Relaxed surfaces of LiFe3Mg2B2O10 (Pbam)

Miller indices refer to the conventional cell with roughly a = 9.3 Å, b = 12.3 Å, c = 3.0 Å. A slab's termination, or an adsorbate's site, needn't be the most stable one. Unless it was free, the lattice is the bulk crystal's, which may come from another functional.

A (001) slab (16 B, 24 Fe, 8 Li, 16 Mg and 80 O atoms), relaxed in r2SCAN+U with the first 72 atoms held:
144
Lattice="9.2612 0 0 0 12.1634 0 0 0 24.9161" pbc="T T F"
Li 0 0 10.187
O 3.576 0.854 10.187
O 0.981 1.76 10.187
Mg 4.53 2.697 10.187
Mg 9.161 3.384 10.187
O 5.611 4.322 10.187
O 8.207 5.227 10.187
Li 4.631 6.082 10.187
O 1.055 6.936 10.187
O 3.65 7.842 10.187
Mg 0.1 8.779 10.187
Mg 4.731 9.466 10.187
O 8.28 10.403 10.187
O 5.685 11.309 10.187
Fe 4.631 0 11.701
O 7.798 0.553 11.701
Fe 2.036 1.342 11.701
O 5.706 1.748 11.701
B 7.105 1.713 11.701
O 7.787 2.932 11.701
O 3.156 3.15 11.701
O 1.076 4.334 11.701
B 2.475 4.369 11.701
Fe 6.666 4.74 11.701
O 3.168 5.529 11.701
Fe 0 6.082 11.701
O 6.094 6.634 11.701
Fe 2.595 7.424 11.701
B 6.787 7.794 11.701
O 8.186 7.829 11.701
O 6.105 9.013 11.701
O 1.475 9.232 11.701
O 3.555 10.416 11.701
B 2.156 10.451 11.701
Fe 7.225 10.822 11.701
O 1.463 11.611 11.701
Li 0 0 13.215
O 3.576 0.854 13.215
O 0.981 1.76 13.215
Mg 4.53 2.697 13.215
Mg 9.161 3.384 13.215
O 5.611 4.322 13.215
O 8.207 5.227 13.215
Li 4.631 6.082 13.215
O 1.055 6.936 13.215
O 3.65 7.842 13.215
Mg 0.1 8.779 13.215
Mg 4.731 9.466 13.215
O 8.28 10.403 13.215
O 5.685 11.309 13.215
Fe 4.631 0 14.729
O 7.798 0.553 14.729
Fe 2.036 1.342 14.729
O 5.706 1.748 14.729
B 7.105 1.713 14.729
O 7.787 2.932 14.729
O 3.156 3.15 14.729
O 1.076 4.334 14.729
B 2.475 4.369 14.729
Fe 6.666 4.74 14.729
O 3.168 5.529 14.729
Fe 0 6.082 14.729
O 6.094 6.634 14.729
Fe 2.595 7.424 14.729
B 6.787 7.794 14.729
O 8.186 7.829 14.729
O 6.105 9.013 14.729
O 1.475 9.232 14.729
O 3.555 10.416 14.729
B 2.156 10.451 14.729
Fe 7.225 10.822 14.729
O 1.463 11.611 14.729
O 0.871 1.814 7.115
O 5.502 4.267 7.114
O 3.76 7.897 7.114
O 8.39 10.35 7.115
Li 0 0 7.311
Li 4.631 6.082 7.307
Mg 4.569 2.638 7.361
Mg 9.199 3.442 7.361
Mg 0.062 8.721 7.361
Mg 4.692 9.525 7.361
O 3.605 0.891 7.454
O 8.236 5.19 7.454
O 1.025 6.973 7.454
O 5.656 11.273 7.454
Fe 1.984 1.387 8.498
Fe 6.614 4.695 8.498
Fe 2.648 7.469 8.498
Fe 7.278 10.776 8.498
O 7.846 0.523 8.621
O 3.215 5.558 8.618
O 6.046 6.606 8.618
O 1.415 11.641 8.621
Fe 4.631 0 8.68
O 5.763 1.737 8.731
B 7.153 1.675 8.677
O 7.808 2.9 8.691
O 3.177 3.181 8.691
O 1.132 4.344 8.731
B 2.521 4.406 8.676
Fe 0 6.082 8.68
B 6.74 7.758 8.676
O 8.13 7.819 8.731
O 6.084 8.982 8.691
O 1.453 9.264 8.691
O 3.498 10.427 8.731
B 2.109 10.488 8.677
Li 0 0 15.968
Li 4.631 6.082 15.97
O 3.502 0.895 16.205
O 8.133 5.186 16.206
O 1.128 6.978 16.206
O 5.759 11.268 16.205
O 0.862 1.674 16.29
O 5.493 4.406 16.289
O 3.769 7.757 16.289
O 8.399 10.489 16.29
Mg 4.436 2.757 16.379
Mg 9.066 3.324 16.38
Mg 0.195 8.84 16.38
Mg 4.826 9.406 16.379
Fe 2.137 1.309 17.555
Fe 6.767 4.773 17.554
Fe 2.495 7.391 17.554
Fe 7.125 10.855 17.555
Fe 4.631 0 17.754
O 7.494 2.924 17.806
O 2.865 3.157 17.806
Fe 0 6.082 17.754
O 6.397 9.007 17.806
O 1.767 9.24 17.806
O 5.432 1.743 17.898
O 0.803 4.338 17.898
O 8.458 7.825 17.898
O 3.829 10.42 17.898
B 6.812 1.715 17.968
B 2.183 4.366 17.966
B 7.078 7.797 17.966
B 2.449 10.449 17.968
O 7.425 0.481 18.139
O 2.798 5.6 18.133
O 6.464 6.564 18.133
O 1.836 11.682 18.139

A (010) slab (8 B, 12 Fe, 4 Li, 8 Mg and 40 O atoms, net moment 1.7 μB), relaxed in r2SCAN+U:
72
Lattice="6.0549 0 0 0 9.2612 0 0 0 26.4834" pbc="T T F"
O 4.459 7.025 7.39
Li 3.187 5.362 7.488
Fe 4.503 9.002 7.484
O 1.668 6.234 7.815
O 3.155 1.009 7.929
O 5.878 0.988 7.891
Fe 1.544 2.302 8.487
Fe 4.565 2.408 8.604
O 3.015 3.542 8.645
O 0.077 3.432 8.782
B 4.532 6.948 8.761
B 1.544 6.848 8.971
O 1.51 8.199 9.209
O 4.558 8.245 9.297
O 4.5 5.873 9.592
Mg 2.98 0.045 9.941
Mg 0.057 0.055 9.931
O 1.486 6.037 10.169
O 1.536 1.471 10.303
O 4.539 1.453 10.343
Mg 3 4.697 10.415
Mg 6.034 4.708 10.375
O 1.502 3.567 11.445
O 4.516 3.575 11.405
B 1.511 2.185 11.528
B 4.532 2.188 11.535
O 3.049 8.272 11.594
O 6.021 8.285 11.597
Fe 1.503 7.211 11.842
Fe 4.538 7.235 12.075
O 5.964 5.676 12.345
O 3.068 5.676 12.351
O 1.502 1.484 12.671
O 4.535 1.536 12.7
Fe 1.485 4.648 13.23
Fe 4.512 4.592 13.237
Li 0.035 0.03 13.258
Li 2.979 0.016 13.259
O 1.503 7.743 13.769
O 4.528 7.826 13.906
O 0.009 3.607 14.1
O 2.964 3.608 14.105
Fe 1.514 2.057 14.605
Fe 4.539 2.051 14.62
O 0 0.989 14.939
O 3.025 0.982 14.925
B 1.501 7.077 14.933
O 1.486 5.685 15.022
B 4.535 7.085 15.028
O 4.527 5.705 15.05
Mg 6.028 4.579 16.036
Mg 3.006 4.57 16.066
O 1.51 7.783 16.132
O 4.558 7.779 16.246
O 4.511 3.209 16.312
O 1.48 3.278 16.589
Mg 3.084 9.192 16.615
Mg 6.021 9.198 16.63
O 1.543 0.994 17.158
O 4.542 1.073 17.38
B 4.552 2.43 17.515
B 1.492 2.306 17.585
O 3.036 5.777 17.693
O 0.017 5.65 17.825
Fe 1.521 6.872 17.927
Fe 4.547 6.934 18.048
O 0.139 8.11 18.538
O 2.863 8.147 18.573
O 4.636 3.11 18.655
O 1.4 2.429 18.936
Li 0.166 3.921 19.01
Fe 1.534 0.375 19.109

A (110) slab (16 B, 24 Fe, 8 Li, 16 Mg and 80 O atoms, net moment 0.7 μB), relaxed in r2SCAN+U with the first 58 atoms held:
144
Lattice="6.0549 0 0 0 15.2879 0 0 0 28.6434" pbc="T T F"
O 0 11.26 11.452
O 3.027 11.26 11.452
O 1.514 2.385 11.768
O 4.541 2.385 11.768
B 1.514 8.279 11.844
B 4.541 8.279 11.844
Fe 1.514 0.267 11.972
Fe 4.541 0.267 11.972
O 1.514 6.936 11.995
O 4.541 6.936 11.995
O 1.514 13.701 12.664
O 4.541 13.701 12.664
O 1.514 9.154 12.935
O 4.541 9.154 12.935
O 0 4.804 13.012
O 3.027 4.804 13.012
Mg 0 2.857 13.136
Mg 3.027 2.857 13.136
Mg 0 10.622 13.296
Mg 3.027 10.622 13.296
O 0 0.813 13.493
O 3.027 0.813 13.493
Fe 1.514 5.776 13.598
Fe 4.541 5.776 13.598
B 1.514 13.198 13.919
B 4.541 13.198 13.919
O 1.514 11.815 14.115
O 4.541 11.815 14.115
O 0 7.097 14.528
O 3.027 7.097 14.528
O 1.514 2.814 14.647
O 4.541 2.814 14.647
Fe 1.514 0.772 14.85
Fe 4.541 0.772 14.85
Fe 1.514 8.416 14.85
Fe 4.541 8.416 14.85
O 1.514 14.017 15.053
O 4.541 14.017 15.053
O 0 9.734 15.171
O 3.027 9.734 15.171
O 1.514 5.016 15.585
O 4.541 5.016 15.585
B 1.514 3.633 15.781
B 4.541 3.633 15.781
Fe 1.514 11.055 16.102
Fe 4.541 11.055 16.102
O 0 0.731 16.206
O 3.027 0.731 16.206
Mg 0 6.209 16.404
Mg 3.027 6.209 16.404
Mg 0 13.974 16.564
Mg 3.027 13.974 16.564
O 0 12.027 16.687
O 3.027 12.027 16.687
O 1.514 7.677 16.764
O 4.541 7.677 16.764
O 1.514 3.13 17.035
O 4.541 3.13 17.035
O 3.063 1.705 7.13
O 6.019 1.705 7.13
O 4.541 12.317 7.446
O 1.514 12.364 7.377
Fe 1.514 2.69 7.506
Fe 4.541 2.745 7.513
O 4.541 8.83 7.642
Fe 1.514 10.545 7.599
O 3.085 4.192 7.746
O 5.998 4.192 7.746
O 1.514 8.755 7.654
Fe 4.541 10.562 7.775
O 1.514 14.607 8.305
O 4.541 14.584 8.295
B 1.514 13.254 8.435
B 4.541 13.254 8.497
Fe 1.514 5.303 8.704
Fe 4.541 5.307 8.7
Mg 3.034 0.462 8.868
Mg 6.048 0.462 8.868
O 3.044 10.507 8.866
O 6.039 10.507 8.866
Mg 0.025 8.379 8.995
Mg 3.002 8.379 8.995
O 0.004 6.408 9.129
O 3.023 6.408 9.129
O 1.514 2.06 9.395
O 4.541 2.067 9.402
O 1.514 12.759 9.74
O 4.541 12.761 9.781
O 1.514 4.28 10.344
O 4.541 4.29 10.357
Fe 4.541 10.932 10.444
Fe 1.514 10.959 10.414
B 1.514 2.916 10.479
B 4.541 2.925 10.483
O 1.514 8.837 10.562
O 4.541 8.828 10.56
O 0 15.284 10.879
O 3.028 15.284 10.879
Li 3.034 5.646 11.128
Li 6.048 5.646 11.128
Li 0.003 13.269 11.07
Li 3.024 13.269 11.07
Fe 1.514 1.24 17.717
Fe 4.541 1.239 17.717
O 1.514 9.92 17.705
O 4.541 9.924 17.7
B 1.514 8.569 17.826
B 4.541 8.574 17.821
O 1.514 14.362 17.945
O 4.541 14.362 17.945
Li 3.035 3.679 18.274
Li 6.047 3.679 18.274
O 3.043 5.578 18.296
O 6.039 5.578 18.296
Li 0 11.285 18.41
Li 3.027 11.285 18.41
O 0 1.524 18.857
O 3.027 1.524 18.857
O 1.514 8.072 19.122
O 4.541 8.082 19.117
B 1.514 13.758 19.217
B 4.541 13.758 19.217
O 1.514 12.391 19.32
O 4.541 12.39 19.319
Fe 1.514 5.929 19.571
Fe 4.541 5.942 19.552
O 4.541 3.891 20.043
O 1.514 3.897 20.05
O 1.514 14.564 20.324
O 4.541 14.563 20.324
Mg 3.03 8.336 20.362
Mg 6.052 8.336 20.362
Mg 0 0.51 20.579
Mg 3.028 0.51 20.579
B 1.514 2.857 20.731
B 4.541 2.855 20.729
O 3.051 6.449 20.714
O 6.031 6.449 20.714
Fe 1.514 11.166 20.823
Fe 4.541 11.166 20.824
O 0 10.111 21.118
O 3.028 10.111 21.118
O 1.514 1.761 21.377
O 4.541 1.76 21.377

A (100) slab (16 B, 24 Fe, 8 Li, 16 Mg and 80 O atoms, net moment 2 μB), relaxed in r2SCAN+U with the first 82 atoms held:
144
Lattice="6.0549 0 0 0 12.1634 0 0 0 32.9372" pbc="T T F"
O 0 7.842 11.791
O 3.027 7.842 11.791
O 0 0.854 11.864
O 3.027 0.854 11.864
O 1.514 10.416 11.885
O 4.541 10.416 11.885
O 1.514 3.15 12.285
O 4.541 3.15 12.285
O 1.514 5.529 12.273
O 4.541 5.529 12.273
Fe 1.514 7.424 12.846
Fe 4.541 7.424 12.846
B 1.514 4.369 12.966
B 4.541 4.369 12.966
B 1.514 10.451 13.284
B 4.541 10.451 13.284
Fe 1.514 1.342 13.405
Fe 4.541 1.342 13.405
O 1.514 9.232 13.966
O 4.541 9.232 13.966
O 1.514 11.611 13.977
O 4.541 11.611 13.977
O 1.514 4.334 14.365
O 4.541 4.334 14.365
O 0 6.936 14.386
O 3.027 6.936 14.386
O 0 1.76 14.46
O 3.027 1.76 14.46
Mg 0 8.779 15.34
Mg 3.027 8.779 15.34
Li 0 0 15.44
Li 3.027 0 15.44
Fe 1.514 6.082 15.44
Fe 4.541 6.082 15.44
Mg 0 3.384 15.541
Mg 3.027 3.384 15.541
O 0 10.403 16.421
O 3.027 10.403 16.421
O 0 5.227 16.495
O 3.027 5.227 16.495
O 1.514 7.829 16.516
O 4.541 7.829 16.516
O 1.514 0.553 16.903
O 4.541 0.553 16.903
O 1.514 2.932 16.915
O 4.541 2.932 16.915
Fe 1.514 10.822 17.476
Fe 4.541 10.822 17.476
B 1.514 1.713 17.596
B 4.541 1.713 17.596
B 1.514 7.794 17.915
B 4.541 7.794 17.915
Fe 1.514 4.74 18.035
Fe 4.541 4.74 18.035
O 1.514 6.634 18.608
O 4.541 6.634 18.608
O 1.514 9.013 18.596
O 4.541 9.013 18.596
O 1.514 1.748 18.995
O 4.541 1.748 18.995
O 0 11.309 19.017
O 3.027 11.309 19.017
O 0 4.322 19.09
O 3.027 4.322 19.09
Mg 0 9.466 19.971
Mg 3.027 9.466 19.971
Fe 1.514 0 20.071
Fe 4.541 0 20.071
Li 0 6.082 20.071
Li 3.027 6.082 20.071
Mg 0 2.697 20.171
Mg 3.027 2.697 20.171
O 0 0.854 21.126
O 3.027 0.854 21.126
O 0 7.842 21.052
O 3.027 7.842 21.052
O 1.514 10.416 21.147
O 4.541 10.416 21.147
O 1.514 3.15 21.546
O 4.541 3.15 21.546
O 1.514 5.529 21.534
O 4.541 5.529 21.534
O 4.56 8.768 7.214
O 1.533 10.435 7.277
O 4.56 10.213 7.424
O 4.544 0.634 7.682
O 1.515 0.745 7.691
O 1.519 3.132 7.735
O 4.546 3.099 7.786
Fe 0.087 11.406 7.778
Fe 2.982 11.407 7.778
O 1.521 6.514 8.178
B 4.544 1.86 8.341
O 4.549 6.642 8.296
B 1.516 1.924 8.356
B 4.547 8.016 8.424
Fe 4.546 4.779 8.664
Fe 1.518 4.643 8.754
B 1.515 7.623 8.773
O 1.51 8.65 9.502
O 4.537 8.676 9.598
O 0.009 11.335 9.749
O 4.543 1.807 9.767
O 1.516 1.887 9.774
O 3.049 4.526 9.831
O 6.042 4.526 9.831
O 3.001 11.334 9.75
Mg 3.061 9.476 10.662
Mg 6.017 9.476 10.661
Fe 4.562 12.151 10.733
Fe 1.534 12.161 10.76
Mg 3.04 2.71 10.888
Mg 6.047 2.71 10.888
Li 3.056 5.926 11.114
Li 6.027 5.926 11.115
Fe 1.514 7.339 22.134
B 1.514 4.375 22.212
B 4.541 4.38 22.206
Fe 4.541 7.333 22.176
B 1.514 10.445 22.518
B 4.541 10.483 22.542
Fe 1.514 1.395 22.574
Fe 4.541 1.492 22.707
O 1.514 9.245 23.188
O 4.541 11.664 23.24
O 1.513 11.568 23.305
O 4.542 9.345 23.374
O 1.514 4.344 23.587
O 4.541 4.304 23.574
O 3.091 6.91 23.623
O 5.993 6.91 23.622
O 3.085 1.782 23.943
O 5.998 1.782 23.943
Li 0.008 12.145 24.221
Li 3.019 12.146 24.221
Mg 0.109 8.62 24.432
Mg 2.919 8.62 24.432
Mg 0.015 3.634 24.556
Mg 3.013 3.634 24.556
Fe 4.541 6.025 24.986
Fe 1.514 6.184 25.195
O 1.514 8.073 25.66
O 0.03 5.166 25.78
O 2.997 5.166 25.78
